Relaxed structures from a DFT study of Co at the coincidence interface of Cu(111) with Ti-terminated TiN(111)

They can include metastable forms and reference structures, such as a clean host or a free molecule. Learned potentials proposed many of the starting structures, and made any amorphous part.

A slab (CoCu83N27Ti36, net moment 7.5 μB), relaxed in r2SCAN with the first 30 atoms held:
147
Lattice="7.5849 4.3791 0 -7.5849 4.3791 0 0 0 34.93" pbc="T T F"
N -1.696 2.94 12.618
N 3.361 2.94 12.618
N 0.833 7.319 12.618
N 0.833 1.48 12.66
N -4.224 4.399 12.66
N 0.833 4.399 12.66
N 5.889 4.399 12.66
N -1.696 5.859 12.66
N 3.361 5.859 12.66
Ti -2.523 1.507 13.802
Ti 2.534 1.507 13.802
Ti -0.041 2.94 13.802
Ti 5.015 2.94 13.802
Ti -2.523 4.372 13.802
Ti 2.534 4.372 13.802
Ti 0.006 5.886 13.802
Ti 2.487 7.319 13.802
Ti 0.006 8.751 13.802
Cu -1.696 2.94 16.009
Cu 3.361 2.94 16.009
Cu 0.833 7.319 16.009
Cu -0.502 0.866 16.082
Cu -4.089 2.943 16.082
Cu 0.968 2.943 16.082
Cu -5.553 5.011 16.082
Cu -0.496 5.011 16.082
Cu 4.561 5.011 16.082
Cu -3.03 5.244 16.082
Cu 2.026 5.245 16.082
Cu -1.56 7.322 16.082
Ti -0.01 0.02 6.502
Ti -2.539 1.48 6.502
Ti 2.518 1.48 6.502
Ti -5.067 2.94 6.502
Ti -0.01 2.94 6.502
Ti 5.046 2.94 6.502
Ti -2.538 4.399 6.502
Ti 2.518 4.399 6.502
Ti -0.01 5.859 6.502
N -0.853 1.48 7.655
N -3.381 2.94 7.655
N 1.676 2.94 7.655
N -5.909 4.399 7.655
N -0.853 4.399 7.655
N 4.204 4.399 7.655
N -3.381 5.859 7.655
N 1.676 5.859 7.655
N -0.853 7.319 7.655
Ti 0.833 1.48 8.877
Ti -1.696 2.94 8.881
Ti 3.361 2.94 8.881
Ti -4.224 4.399 8.877
Ti 0.833 4.399 8.877
Ti 5.889 4.399 8.877
Ti -1.696 5.859 8.877
Ti 3.361 5.859 8.877
Ti 0.833 7.319 8.881
N -0.01 0.02 10.15
N -2.538 1.48 10.149
N 2.518 1.48 10.149
N -5.067 2.94 10.149
N -0.011 2.94 10.15
N 5.046 2.94 10.149
N -2.538 4.399 10.149
N 2.518 4.399 10.149
N -0.01 5.86 10.149
Ti -0.851 1.476 11.425
Ti -3.386 2.94 11.424
Ti 1.67 2.94 11.424
Ti -5.907 4.404 11.424
Ti -0.851 4.404 11.424
Ti 4.206 4.404 11.424
Ti -3.379 5.855 11.424
Ti 1.678 5.855 11.424
Ti -0.858 7.319 11.424
Cu -2.936 2.189 18.154
Cu -0.421 2.24 18.154
Cu 2.12 2.189 18.154
Cu -6.779 4.393 18.154
Cu -4.222 4.401 18.158
Cu -1.723 4.392 18.155
Cu 0.835 4.401 18.158
Cu 3.334 4.392 18.154
Cu 5.891 4.401 18.158
Cu -2.949 6.62 18.154
Cu -0.408 6.568 18.154
Cu 2.107 6.619 18.154
Cu -1.688 1.481 20.222
Cu 0.836 1.48 20.215
Cu -5.488 3.675 20.222
Cu -2.962 3.666 20.223
Cu -0.432 3.675 20.222
Cu 2.095 3.666 20.222
Cu 4.625 3.675 20.222
Cu -4.217 5.861 20.221
Cu -1.693 5.859 20.215
Cu 0.84 5.861 20.222
Cu 3.364 5.859 20.214
Cu -0.433 8.045 20.222
Cu -0.428 0.751 22.285
Cu -4.222 2.94 22.286
Cu -1.694 2.941 22.284
Cu 0.834 2.94 22.285
Cu 3.363 2.941 22.285
Cu -5.486 5.132 22.285
Cu -2.957 5.131 22.285
Cu -0.429 5.132 22.284
Cu 2.1 5.13 22.285
Cu 4.627 5.132 22.285
Cu -1.694 7.319 22.286
Cu 0.834 7.32 22.285
Cu -6.748 4.4 24.35
Cu -4.221 4.403 24.349
Cu 5.894 4.4 24.349
Cu -2.953 2.214 24.353
Cu -0.427 2.212 24.351
Cu 2.099 2.214 24.353
Cu -1.691 4.401 24.351
Cu 0.837 4.402 24.351
Cu 3.366 4.403 24.35
Cu -2.956 6.591 24.35
Cu -0.427 6.589 24.353
Cu 2.103 6.592 24.351
Cu -1.689 1.482 26.412
Cu 0.841 1.481 26.411
Cu -5.48 3.673 26.41
Cu -2.955 3.675 26.412
Co -0.424 3.674 26.427
Cu 2.107 3.675 26.412
Cu 4.633 3.674 26.41
Cu -4.218 5.865 26.41
Cu -1.69 5.865 26.411
Cu 0.842 5.866 26.413
Cu 3.37 5.864 26.409
Cu -0.424 8.052 26.409
Cu -0.424 0.753 28.45
Cu -2.954 5.134 28.45
Cu -4.22 2.942 28.454
Cu -1.693 2.942 28.459
Cu 0.843 2.941 28.458
Cu 3.371 2.942 28.455
Cu -5.478 5.132 28.454
Cu -0.425 5.138 28.459
Cu 2.105 5.134 28.451
Cu 4.629 5.132 28.455
Cu -1.688 7.326 28.454
Cu 0.84 7.327 28.455

A slab (CoCu83N27Ti36, net moment 7.6 μB), relaxed in r2SCAN with the first 30 atoms held:
147
Lattice="7.5849 4.3791 0 -7.5849 4.3791 0 0 0 34.93" pbc="T T F"
N -1.696 2.94 12.618
N 3.361 2.94 12.618
N 0.833 7.319 12.618
N 0.833 1.48 12.66
N -4.224 4.399 12.66
N 0.833 4.399 12.66
N 5.889 4.399 12.66
N -1.696 5.859 12.66
N 3.361 5.859 12.66
Ti -2.523 1.507 13.802
Ti 2.534 1.507 13.802
Ti -0.041 2.94 13.802
Ti 5.015 2.94 13.802
Ti -2.523 4.372 13.802
Ti 2.534 4.372 13.802
Ti 0.006 5.886 13.802
Ti 2.487 7.319 13.802
Ti 0.006 8.751 13.802
Cu -1.696 2.94 16.009
Cu 3.361 2.94 16.009
Cu 0.833 7.319 16.009
Cu -0.502 0.866 16.082
Cu -4.089 2.943 16.082
Cu 0.968 2.943 16.082
Cu -5.553 5.011 16.082
Cu -0.496 5.011 16.082
Cu 4.561 5.011 16.082
Cu -3.03 5.244 16.082
Cu 2.026 5.245 16.082
Cu -1.56 7.322 16.082
Ti -0.01 0.02 6.502
Ti -2.538 1.48 6.502
Ti 2.519 1.48 6.502
Ti -5.067 2.939 6.502
Ti -0.01 2.939 6.502
Ti 5.046 2.939 6.502
Ti -2.538 4.399 6.502
Ti 2.519 4.399 6.502
Ti -0.01 5.859 6.502
N -0.853 1.48 7.655
N -3.381 2.939 7.655
N 1.676 2.939 7.655
N -5.909 4.399 7.655
N -0.853 4.399 7.655
N 4.204 4.399 7.655
N -3.381 5.859 7.655
N 1.676 5.859 7.655
N -0.852 7.318 7.655
Ti 0.833 1.479 8.877
Ti -1.695 2.939 8.881
Ti 3.361 2.939 8.881
Ti -4.224 4.399 8.877
Ti 0.833 4.399 8.877
Ti 5.89 4.399 8.877
Ti -1.695 5.859 8.877
Ti 3.361 5.859 8.877
Ti 0.833 7.318 8.881
N -0.01 0.019 10.15
N -2.538 1.48 10.149
N 2.519 1.48 10.149
N -5.067 2.939 10.149
N -0.011 2.94 10.149
N 5.046 2.939 10.149
N -2.538 4.399 10.149
N 2.519 4.399 10.149
N -0.01 5.859 10.149
Ti -0.851 1.476 11.424
Ti -3.386 2.94 11.424
Ti 1.671 2.94 11.424
Ti -5.907 4.404 11.424
Ti -0.85 4.404 11.424
Ti 4.206 4.404 11.424
Ti -3.379 5.855 11.424
Ti 1.678 5.855 11.424
Ti -0.858 7.319 11.424
Cu -2.936 2.189 18.154
Cu -0.421 2.24 18.154
Cu 2.12 2.19 18.154
Cu -6.779 4.392 18.154
Cu -4.222 4.401 18.159
Cu -1.723 4.392 18.154
Cu 0.835 4.401 18.158
Cu 3.334 4.393 18.154
Cu 5.891 4.401 18.159
Cu -2.949 6.619 18.154
Cu -0.408 6.569 18.154
Cu 2.107 6.62 18.155
Cu -1.688 1.482 20.222
Cu 0.836 1.48 20.214
Cu -5.488 3.676 20.222
Cu -2.961 3.666 20.223
Cu -0.431 3.676 20.222
Cu 2.095 3.667 20.223
Cu 4.625 3.675 20.222
Cu -4.217 5.862 20.221
Cu -1.693 5.859 20.215
Cu 0.841 5.861 20.221
Cu 3.364 5.86 20.215
Cu -0.433 8.046 20.223
Cu -0.428 0.752 22.286
Cu -4.223 2.94 22.287
Cu -1.694 2.942 22.286
Cu 0.834 2.94 22.284
Cu 3.363 2.942 22.286
Cu -5.487 5.132 22.285
Cu -2.958 5.132 22.285
Cu -0.43 5.131 22.285
Cu 2.1 5.13 22.287
Cu 4.627 5.132 22.286
Cu -1.694 7.319 22.287
Cu 0.835 7.319 22.284
Cu -0.425 2.213 24.35
Cu 2.101 2.212 24.35
Cu -6.747 4.397 24.348
Cu -1.696 4.405 24.348
Cu 0.836 4.403 24.349
Cu -2.954 2.215 24.352
Cu -4.222 4.405 24.352
Cu 3.367 4.403 24.353
Cu 5.895 4.403 24.351
Cu -2.956 6.594 24.354
Cu -0.426 6.589 24.353
Cu 2.103 6.59 24.354
Cu -1.684 1.487 26.41
Cu 0.839 1.474 26.403
Cu -5.48 3.673 26.413
Cu -2.957 3.678 26.412
Cu -0.433 3.678 26.403
Cu 2.104 3.674 26.409
Cu 4.636 3.677 26.413
Cu -4.218 5.869 26.417
Cu -1.689 5.864 26.412
Cu 0.843 5.861 26.417
Cu 3.373 5.865 26.413
Cu -0.423 8.048 26.412
Co 0.84 2.945 28.418
Cu -0.434 0.749 28.458
Cu -1.699 2.94 28.459
Cu -4.219 2.95 28.455
Cu 3.382 2.952 28.463
Cu -5.484 5.14 28.459
Cu -2.951 5.135 28.458
Cu -0.421 5.129 28.459
Cu 2.117 5.142 28.463
Cu 4.635 5.135 28.456
Cu -1.685 7.319 28.455
Cu 0.841 7.325 28.459

A slab (CoCu84N27Ti36, net moment 6 μB), relaxed in r2SCAN with the first 30 atoms held:
148
Lattice="7.5849 4.3791 0 -7.5849 4.3791 0 0 0 34.93" pbc="T T F"
N -1.696 2.94 12.618
N 3.361 2.94 12.618
N 0.833 7.319 12.618
N 0.833 1.48 12.66
N -4.224 4.399 12.66
N 0.833 4.399 12.66
N 5.889 4.399 12.66
N -1.696 5.859 12.66
N 3.361 5.859 12.66
Ti -2.523 1.507 13.802
Ti 2.534 1.507 13.802
Ti -0.041 2.94 13.802
Ti 5.015 2.94 13.802
Ti -2.523 4.372 13.802
Ti 2.534 4.372 13.802
Ti 0.006 5.886 13.802
Ti 2.487 7.319 13.802
Ti 0.006 8.751 13.802
Cu -1.696 2.94 16.009
Cu 3.361 2.94 16.009
Cu 0.833 7.319 16.009
Cu -0.502 0.866 16.082
Cu -4.089 2.943 16.082
Cu 0.968 2.943 16.082
Cu -5.553 5.011 16.082
Cu -0.496 5.011 16.082
Cu 4.561 5.011 16.082
Cu -3.03 5.244 16.082
Cu 2.026 5.245 16.082
Cu -1.56 7.322 16.082
Co -1.697 2.94 4.686
Ti -0.018 0.033 6.48
Ti -2.523 1.507 6.509
Ti 2.517 1.477 6.5
Ti -5.051 2.939 6.479
Ti -0.041 2.939 6.508
Ti 5.05 2.939 6.5
Ti -2.523 4.372 6.51
Ti 2.517 4.402 6.5
Ti -0.017 5.845 6.479
N -5.912 4.394 7.641
N 1.673 5.864 7.641
N -0.847 7.318 7.641
N -0.851 1.476 7.67
N -3.385 2.939 7.67
N 1.688 2.939 7.653
N -0.85 4.402 7.67
N 4.198 4.388 7.653
N -3.387 5.869 7.653
Ti 0.839 1.48 8.876
Ti -1.695 2.939 8.904
Ti 3.361 2.939 8.876
Ti -4.227 4.404 8.876
Ti 0.839 4.399 8.876
Ti 5.886 4.394 8.876
Ti -1.698 5.864 8.876
Ti 3.359 5.854 8.876
Ti 0.833 7.318 8.865
N -0.009 0.019 10.145
N -5.067 2.939 10.145
N -0.009 5.86 10.145
N -2.54 1.477 10.154
N 2.518 1.48 10.152
N -0.007 2.94 10.154
N 5.046 2.939 10.152
N -2.54 4.402 10.154
N 2.518 4.399 10.152
Ti -0.85 1.475 11.425
Ti -3.387 2.94 11.425
Ti 1.67 2.94 11.423
Ti -5.908 4.402 11.42
Ti -0.85 4.404 11.425
Ti 4.206 4.404 11.423
Ti -3.379 5.855 11.423
Ti 1.677 5.856 11.421
Ti -0.856 7.319 11.42
Cu -2.936 2.19 18.154
Cu -0.421 2.241 18.154
Cu 2.12 2.19 18.154
Cu -6.779 4.393 18.155
Cu -4.222 4.401 18.158
Cu -1.723 4.393 18.155
Cu 0.835 4.401 18.158
Cu 3.334 4.393 18.154
Cu 5.892 4.401 18.158
Cu -2.949 6.62 18.154
Cu -0.408 6.569 18.154
Cu 2.107 6.62 18.155
Cu -1.688 1.482 20.222
Cu 0.836 1.48 20.215
Cu -5.488 3.675 20.222
Cu -2.961 3.667 20.223
Cu -0.431 3.675 20.222
Cu 2.095 3.667 20.223
Cu 4.625 3.675 20.222
Cu -4.216 5.861 20.222
Cu -1.693 5.859 20.215
Cu 0.841 5.861 20.222
Cu 3.364 5.859 20.215
Cu -0.433 8.046 20.223
Cu -0.429 0.751 22.286
Cu -4.223 2.94 22.286
Cu -1.694 2.941 22.286
Cu 0.834 2.94 22.286
Cu 3.363 2.941 22.286
Cu -5.486 5.132 22.285
Cu -2.957 5.13 22.286
Cu -0.43 5.132 22.285
Cu 2.1 5.13 22.286
Cu 4.627 5.131 22.285
Cu -1.694 7.319 22.286
Cu 0.834 7.32 22.286
Cu -2.955 2.213 24.351
Cu -0.427 2.212 24.352
Cu 2.101 2.213 24.351
Cu -6.748 4.402 24.351
Cu -4.22 4.402 24.351
Cu -1.691 4.402 24.352
Cu 0.837 4.402 24.351
Cu 3.365 4.402 24.352
Cu 5.893 4.402 24.351
Cu -2.955 6.592 24.352
Cu -0.427 6.592 24.351
Cu 2.101 6.592 24.352
Cu -1.688 1.485 26.411
Cu 0.84 1.484 26.41
Cu -5.481 3.674 26.411
Cu -2.953 3.675 26.411
Cu -0.424 3.674 26.411
Cu 2.104 3.675 26.411
Cu 4.633 3.674 26.411
Cu -4.217 5.864 26.411
Cu -1.688 5.863 26.41
Cu 0.84 5.864 26.411
Cu 3.369 5.863 26.41
Cu -0.424 8.054 26.411
Cu -0.424 0.755 28.452
Cu -4.217 2.944 28.452
Cu -1.689 2.944 28.453
Cu 0.839 2.944 28.452
Cu 3.368 2.944 28.453
Cu -5.481 5.134 28.452
Cu -2.953 5.134 28.452
Cu -0.424 5.134 28.452
Cu 2.104 5.134 28.452
Cu 4.632 5.134 28.452
Cu -1.689 7.323 28.452
Cu 0.84 7.324 28.453

A slab (CoCu84N27Ti36, net moment 1.9 μB), relaxed in r2SCAN with the first 30 atoms held:
148
Lattice="7.5849 4.3791 0 -7.5849 4.3791 0 0 0 34.93" pbc="T T F"
N -1.696 2.94 12.618
N 3.361 2.94 12.618
N 0.833 7.319 12.618
N 0.833 1.48 12.66
N -4.224 4.399 12.66
N 0.833 4.399 12.66
N 5.889 4.399 12.66
N -1.696 5.859 12.66
N 3.361 5.859 12.66
Ti -2.523 1.507 13.802
Ti 2.534 1.507 13.802
Ti -0.041 2.94 13.802
Ti 5.015 2.94 13.802
Ti -2.523 4.372 13.802
Ti 2.534 4.372 13.802
Ti 0.006 5.886 13.802
Ti 2.487 7.319 13.802
Ti 0.006 8.751 13.802
Cu -1.696 2.94 16.009
Cu 3.361 2.94 16.009
Cu 0.833 7.319 16.009
Cu -0.502 0.866 16.082
Cu -4.089 2.943 16.082
Cu 0.968 2.943 16.082
Cu -5.553 5.011 16.082
Cu -0.496 5.011 16.082
Cu 4.561 5.011 16.082
Cu -3.03 5.244 16.082
Cu 2.026 5.245 16.082
Cu -1.56 7.322 16.082
Co -1.695 2.939 4.677
Ti -0.016 0.031 6.489
Ti -2.524 1.504 6.501
Ti 2.517 1.477 6.498
Ti -5.054 2.939 6.489
Ti -0.038 2.939 6.501
Ti 5.05 2.939 6.498
Ti -2.524 4.375 6.501
Ti 2.517 4.402 6.499
Ti -0.016 5.848 6.489
N -5.912 4.393 7.645
N 1.673 5.864 7.645
N -0.846 7.318 7.645
N -0.85 1.476 7.673
N -3.385 2.939 7.673
N 1.688 2.939 7.653
N -0.851 4.402 7.673
N 4.198 4.388 7.653
N -3.387 5.869 7.653
Ti 0.839 1.48 8.876
Ti -1.695 2.939 8.899
Ti 3.361 2.939 8.879
Ti -4.226 4.404 8.875
Ti 0.839 4.398 8.876
Ti 5.886 4.394 8.875
Ti -1.699 5.863 8.876
Ti 3.359 5.853 8.876
Ti 0.833 7.318 8.873
N -0.01 0.019 10.145
N -5.067 2.939 10.145
N -0.01 5.859 10.145
N -2.539 1.477 10.153
N 2.519 1.48 10.15
N -0.007 2.94 10.153
N 5.046 2.939 10.15
N -2.54 4.401 10.153
N 2.518 4.399 10.15
Ti -0.85 1.475 11.424
Ti -3.387 2.94 11.424
Ti 1.67 2.94 11.423
Ti -5.907 4.403 11.422
Ti -0.85 4.404 11.424
Ti 4.206 4.404 11.423
Ti -3.379 5.855 11.424
Ti 1.677 5.856 11.423
Ti -0.857 7.319 11.422
Cu -2.936 2.19 18.154
Cu -0.421 2.241 18.154
Cu 2.12 2.19 18.154
Cu -6.779 4.393 18.155
Cu -4.222 4.401 18.158
Cu -1.723 4.393 18.155
Cu 0.835 4.401 18.158
Cu 3.334 4.393 18.154
Cu 5.892 4.401 18.158
Cu -2.949 6.62 18.154
Cu -0.408 6.569 18.154
Cu 2.107 6.62 18.154
Cu -1.688 1.482 20.222
Cu 0.836 1.48 20.215
Cu -5.488 3.675 20.222
Cu -2.961 3.667 20.223
Cu -0.431 3.675 20.222
Cu 2.095 3.667 20.223
Cu 4.625 3.675 20.222
Cu -4.216 5.861 20.222
Cu -1.693 5.859 20.215
Cu 0.841 5.861 20.222
Cu 3.364 5.859 20.215
Cu -0.433 8.046 20.223
Cu -0.429 0.751 22.286
Cu -4.223 2.94 22.286
Cu -1.694 2.941 22.286
Cu 0.834 2.94 22.286
Cu 3.363 2.941 22.286
Cu -5.486 5.132 22.285
Cu -2.957 5.13 22.286
Cu -0.43 5.132 22.285
Cu 2.1 5.13 22.286
Cu 4.627 5.131 22.285
Cu -1.694 7.319 22.286
Cu 0.834 7.32 22.286
Cu -2.955 2.213 24.352
Cu -0.427 2.212 24.352
Cu 2.101 2.213 24.352
Cu -6.748 4.402 24.352
Cu -4.22 4.402 24.351
Cu -1.691 4.402 24.352
Cu 0.837 4.402 24.351
Cu 3.365 4.402 24.352
Cu 5.893 4.402 24.351
Cu -2.955 6.591 24.352
Cu -0.427 6.592 24.352
Cu 2.101 6.591 24.352
Cu -1.688 1.485 26.411
Cu 0.84 1.484 26.41
Cu -5.481 3.674 26.411
Cu -2.953 3.674 26.411
Cu -0.424 3.674 26.411
Cu 2.104 3.674 26.411
Cu 4.633 3.674 26.411
Cu -4.217 5.864 26.411
Cu -1.688 5.863 26.41
Cu 0.84 5.864 26.411
Cu 3.369 5.863 26.41
Cu -0.424 8.054 26.411
Cu -0.424 0.755 28.452
Cu -4.217 2.944 28.452
Cu -1.689 2.944 28.453
Cu 0.839 2.944 28.452
Cu 3.368 2.944 28.453
Cu -5.481 5.134 28.453
Cu -2.953 5.134 28.452
Cu -0.424 5.134 28.453
Cu 2.104 5.134 28.452
Cu 4.632 5.133 28.453
Cu -1.689 7.323 28.452
Cu 0.84 7.323 28.453
